Relaxed point defects in Ga2C3N6 (R-3c)

Each is one defect in a periodic cell, named by the atoms that it adds and removes. Nearby atoms may have rearranged, and its site needn't be the most stable one. Unless it was free, the lattice is the bulk crystal's, which may come from another functional.

Ga in place of one N atom (C18Ga13N35, charge +2), loosely relaxed in r2SCAN:
66
Lattice="-8.3834 -4.8401 0 -8.3834 4.8401 0 -2.7945 -1.6134 -9.2627" pbc="T T T"
Ga -5.69 -3.23 -9.123
Ga -11.033 -3.053 -9.113
N -12.788 -3.58 -8.378
N -16.129 -1.573 -8.221
N -10.5 -1.451 -8.188
N -12.881 0.274 -8.215
N -7.259 0.32 -8.186
N -10.137 1.527 -8.22
N -4.906 -1.638 -8.124
N -10.016 -4.458 -8.015
N -7.305 -3.467 -7.946
C -13.046 -3.372 -7.172
C -15.889 -1.485 -7.021
C -10.263 -1.392 -6.987
C -12.911 0.016 -7.016
C -7.274 0.062 -6.996
C -10.311 1.564 -6.989
C -4.742 -1.537 -6.908
C -10.098 -4.733 -6.821
C -7.563 -3.308 -6.766
N -13.313 -3.224 -5.997
N -15.685 -1.339 -5.827
N -10.069 -1.292 -5.795
N -12.878 -0.239 -5.822
N -7.219 -0.207 -5.799
N -10.554 1.608 -5.8
N -4.549 -1.387 -5.711
N -10.132 -5.038 -5.64
N -7.881 -3.203 -5.571
Ga -13.961 -1.62 -4.821
Ga -8.338 -1.434 -4.779
Ga -11.195 3.211 -4.66
Ga -11.191 0.012 -4.592
Ga -5.545 0.002 -4.584
Ga -16.777 -0.055 -4.547
N -12.265 -1.383 -3.631
N -15.036 -0.254 -3.58
N -9.459 -0.343 -3.555
N -6.153 1.633 -3.595
N -9.424 3.337 -3.569
N -6.734 -1.341 -3.47
N -11.778 1.592 -3.458
N -3.897 -0.298 -3.442
N -9.194 -3.507 -2.906
C -12.239 -1.615 -2.434
C -14.811 -0.066 -2.398
C -9.237 -0.148 -2.364
C -6.431 1.75 -2.405
C -9.402 3.183 -2.362
C -6.74 -1.629 -2.29
C -12.047 1.733 -2.274
C -3.734 -0.151 -2.243
C -9.674 -3.326 -1.846
N -12.272 -1.845 -1.232
N -14.597 0.042 -1.19
N -9 -0.002 -1.178
N -6.668 1.933 -1.215
N -6.787 -1.923 -1.092
N -12.289 1.948 -1.089
N -9.404 3.079 -1.136
N -3.52 -0.04 -1.036
Ga -11.196 -3.184 -0.224
Ga -8.388 -4.774 -0.053
Ga -8.385 1.641 -0.142
Ga -5.576 -3.193 -0.038
Ga -13.916 -1.59 -0.013

Ga in place of one N atom (C18Ga13N35, charge +4), loosely relaxed in r2SCAN:
66
Lattice="-8.3834 -4.8401 0 -8.3834 4.8401 0 -2.7945 -1.6134 -9.2627" pbc="T T T"
Ga -5.711 -3.211 -9.073
Ga -11.126 -3.063 -9.144
N -12.915 -3.59 -8.408
N -12.87 0.276 -8.271
N -10.226 1.734 -8.269
N -10.385 -4.823 -8.224
N -4.598 -1.708 -8.155
N -16.134 -1.523 -8.246
N -10.556 -1.509 -8.17
N -7.38 0.35 -8.123
N -7.367 -3.433 -7.962
C -13.113 -3.393 -7.184
C -15.864 -1.454 -7.052
C -12.899 0.006 -7.067
C -10.263 -4.95 -6.985
C -10.297 -1.432 -6.974
C -10.366 1.678 -7.02
C -4.563 -1.544 -6.919
C -7.332 0.075 -6.929
C -7.609 -3.301 -6.772
N -13.311 -3.255 -5.997
N -15.635 -1.345 -5.854
N -12.869 -0.252 -5.874
N -10.112 -5.109 -5.797
N -10.078 -1.3 -5.788
N -7.227 -0.218 -5.751
N -10.548 1.623 -5.832
N -4.511 -1.352 -5.721
N -7.911 -3.224 -5.571
Ga -13.907 -1.669 -4.85
Ga -8.352 -1.459 -4.74
Ga -16.709 -0.121 -4.673
Ga -11.196 -0.015 -4.611
Ga -11.185 3.215 -4.606
Ga -5.564 -0.007 -4.525
N -12.293 -1.364 -3.625
N -6.146 1.642 -3.56
N -9.423 3.435 -3.592
N -9.477 -0.35 -3.54
N -15.044 -0.236 -3.532
N -11.744 1.611 -3.49
N -6.702 -1.356 -3.432
N -3.845 -0.266 -3.391
N -9.1 -3.477 -2.829
C -12.275 -1.599 -2.429
C -9.263 -0.16 -2.353
C -6.417 1.744 -2.365
C -9.299 3.291 -2.389
C -14.939 -0.063 -2.349
C -12.013 1.766 -2.307
C -6.69 -1.594 -2.24
C -3.622 -0.074 -2.21
C -9.067 -3.604 -1.663
N -12.332 -1.814 -1.223
N -9.035 -0.014 -1.163
N -6.65 1.902 -1.167
N -9.196 3.215 -1.164
N -14.863 0.069 -1.104
N -12.259 1.991 -1.124
N -6.732 -1.844 -1.027
N -3.357 0.044 -1.002
Ga -8.391 1.596 -0.168
Ga -5.553 -3.183 -0.121
Ga -3.068 1.737 -0.075
Ga -8.41 -4.815 -0.038
Ga -14.005 -1.548 -0.004

Ga in place of one N atom (C18Ga13N35, charge -2), loosely relaxed in r2SCAN:
66
Lattice="-8.3834 -4.8401 0 -8.3834 4.8401 0 -2.7945 -1.6134 -9.2627" pbc="T T T"
Ga -11.29 -3.13 -9.203
Ga -13.951 1.443 -9.191
Ga -8.416 1.603 -9.192
N -10.396 -1.605 -8.255
N -7.235 -3.663 -8.195
N -12.829 0.073 -8.181
N -7.344 0.167 -8.217
N -9.854 -4.557 -8.06
N -10.134 1.369 -8.144
N -12.89 -2.977 -8.013
N -16.087 -1.762 -8.049
N -4.941 -2.016 -7.934
C -7.445 -3.336 -7.029
C -10.243 -1.462 -7.047
C -12.89 -0.064 -6.973
C -7.357 0.019 -7
C -10.351 1.567 -6.958
C -10.009 -4.832 -6.896
C -15.884 -1.56 -6.873
C -13.068 -3.098 -6.836
C -4.76 -1.695 -6.797
N -7.655 -3.099 -5.864
N -10.1 -1.249 -5.855
N -12.914 -0.182 -5.757
N -7.364 -0.103 -5.795
N -10.595 1.698 -5.771
N -10.108 -5.052 -5.686
N -15.685 -1.264 -5.693
N -13.339 -3.177 -5.622
N -4.543 -1.275 -5.65
Ga -13.981 -1.558 -4.671
Ga -8.37 -1.526 -4.747
Ga -2.843 -1.516 -4.667
Ga -8.401 -4.795 -4.584
Ga -11.187 0.073 -4.61
Ga -5.58 0.074 -4.591
N -9.019 -3.117 -3.736
N -12.283 -1.257 -3.555
N -6.721 -1.235 -3.605
N -9.481 -0.16 -3.596
N -3.906 -0.18 -3.457
N -11.814 1.67 -3.52
N -6.284 1.687 -3.49
N -9.497 3.544 -3.472
N -15.104 -0.199 -3.413
C -9.363 -3.072 -2.556
C -12.31 -1.594 -2.379
C -6.512 -1.613 -2.442
C -9.248 -0.025 -2.403
C -12.002 1.624 -2.311
C -6.502 1.764 -2.299
C -9.459 3.238 -2.296
C -3.802 -0.246 -2.242
C -14.885 -0.07 -2.224
N -6.376 -1.916 -1.288
N -12.422 -1.959 -1.229
N -8.976 0.064 -1.221
N -12.146 1.603 -1.101
N -6.685 1.893 -1.097
N -9.504 2.9 -1.12
N -3.641 -0.284 -1.034
N -14.567 -0.022 -1.035
Ga -9.166 -3.612 -0.78
Ga -3.021 1.474 -0.18
Ga -13.935 1.61 -0.081
Ga -8.363 1.597 -0.087

Ga in place of one N atom (C18Ga13N35, charge +3, atomic moments summing to 0.7 μB), loosely relaxed in r2SCAN:
66
Lattice="-8.3834 -4.8401 0 -8.3834 4.8401 0 -2.7945 -1.6134 -9.2627" pbc="T T T"
Ga -16.725 -3.207 -9.259
Ga -5.689 -3.215 -9.125
Ga -11.094 -3.056 -9.139
N -12.855 -3.522 -8.337
N -10.209 1.669 -8.257
N -10.274 -4.786 -8.223
N -16.122 -1.561 -8.244
N -4.647 -1.616 -8.231
N -10.506 -1.489 -8.162
N -12.872 0.295 -8.246
N -7.276 0.31 -8.161
N -7.346 -3.456 -7.964
C -13.087 -3.349 -7.125
C -10.216 -4.924 -6.974
C -15.874 -1.473 -7.044
C -4.594 -1.498 -6.981
C -10.275 -1.417 -6.96
C -12.91 0.023 -7.044
C -7.288 0.057 -6.966
C -10.36 1.64 -7.009
C -7.601 -3.305 -6.778
N -13.344 -3.238 -5.941
N -12.881 -0.241 -5.854
N -10.125 -5.097 -5.78
N -4.527 -1.356 -5.78
N -15.663 -1.327 -5.849
N -10.078 -1.296 -5.769
N -7.234 -0.202 -5.772
N -10.555 1.606 -5.819
N -7.913 -3.207 -5.581
Ga -13.944 -1.627 -4.816
Ga -8.339 -1.44 -4.746
Ga -16.751 -0.082 -4.628
Ga -11.206 -0.013 -4.595
Ga -5.559 0.024 -4.573
Ga -11.201 3.204 -4.637
N -12.282 -1.389 -3.615
N -6.162 1.644 -3.553
N -9.437 3.411 -3.577
N -6.718 -1.334 -3.458
N -9.481 -0.359 -3.525
N -3.891 -0.289 -3.453
N -15.044 -0.246 -3.547
N -11.769 1.592 -3.476
N -9.094 -3.534 -2.798
C -12.239 -1.628 -2.419
C -14.94 -0.065 -2.357
C -6.415 1.751 -2.36
C -9.343 3.276 -2.371
C -6.704 -1.582 -2.267
C -9.252 -0.144 -2.342
C -3.699 -0.131 -2.258
C -12.04 1.734 -2.292
C -9.334 -3.472 -1.641
N -12.261 -1.853 -1.214
N -9.01 0.016 -1.157
N -6.636 1.921 -1.16
N -6.735 -1.837 -1.058
N -3.459 -0.022 -1.052
N -14.856 0.063 -1.118
N -12.282 1.947 -1.105
N -9.274 3.204 -1.138
Ga -11.249 -3.19 -0.131
Ga -5.589 -3.186 -0.084
Ga -8.371 1.635 -0.138
Ga -8.373 -4.834 -0.045

C in place of one N atom (C19Ga12N35, charge -1), relaxed in r2SCAN:
66
Lattice="-8.3834 -4.8401 0 -8.3834 4.8401 0 -2.7945 -1.6134 -9.2627" pbc="T T T"
Ga -11.215 -3.296 -9.247
Ga -13.971 1.61 -9.198
Ga -8.376 1.604 -9.181
N -7.292 -3.508 -8.178
N -10.557 -1.64 -8.192
N -7.264 0.255 -8.158
N -10.041 -4.559 -8.121
N -12.911 -3.402 -8.069
N -16.141 -1.628 -8.108
N -4.974 -1.631 -8.12
N -12.875 0.256 -8.135
N -10.095 1.339 -8.129
C -7.495 -3.331 -6.982
C -10.315 -1.52 -6.998
C -7.317 -0.01 -6.965
C -10.101 -4.837 -6.936
C -13.107 -3.297 -6.879
C -15.899 -1.516 -6.917
C -4.723 -1.519 -6.934
C -12.92 -0.004 -6.943
C -10.31 1.513 -6.939
N -7.725 -3.219 -5.795
N -10.104 -1.334 -5.809
N -7.306 -0.266 -5.77
N -10.087 -5.106 -5.742
N -13.356 -3.236 -5.675
N -15.69 -1.337 -5.724
N -4.507 -1.343 -5.741
N -12.894 -0.258 -5.748
N -10.561 1.621 -5.749
Ga -13.978 -1.615 -4.671
Ga -8.398 -1.627 -4.698
Ga -2.801 -1.598 -4.685
Ga -11.172 -0.003 -4.583
Ga -5.594 -0.002 -4.563
Ga -8.386 -4.817 -4.541
N -8.981 -3.201 -3.589
N -12.263 -1.344 -3.522
N -6.677 -1.345 -3.533
N -15.051 -0.275 -3.467
N -3.879 -0.27 -3.498
N -9.467 -0.245 -3.549
N -11.803 1.615 -3.517
N -6.236 1.611 -3.478
N -9.48 3.495 -3.489
C -9.242 -3.118 -2.371
C -9.257 -0.07 -2.355
C -12.258 -1.595 -2.324
C -6.599 -1.61 -2.338
C -14.845 -0.101 -2.276
C -3.696 -0.137 -2.296
C -12.031 1.688 -2.318
C -6.47 1.715 -2.287
C -9.446 3.243 -2.295
N -9.016 0.044 -1.166
C -9.456 -2.961 -1.123
N -12.322 -1.861 -1.137
N -6.591 -1.853 -1.145
N -14.598 0.005 -1.083
N -3.484 -0.049 -1.098
N -12.223 1.816 -1.119
N -6.673 1.883 -1.093
N -9.477 2.98 -1.101
Ga -11.14 -3.228 -0.126
Ga -5.576 -3.214 -0.063
Ga -8.385 1.596 -0.068
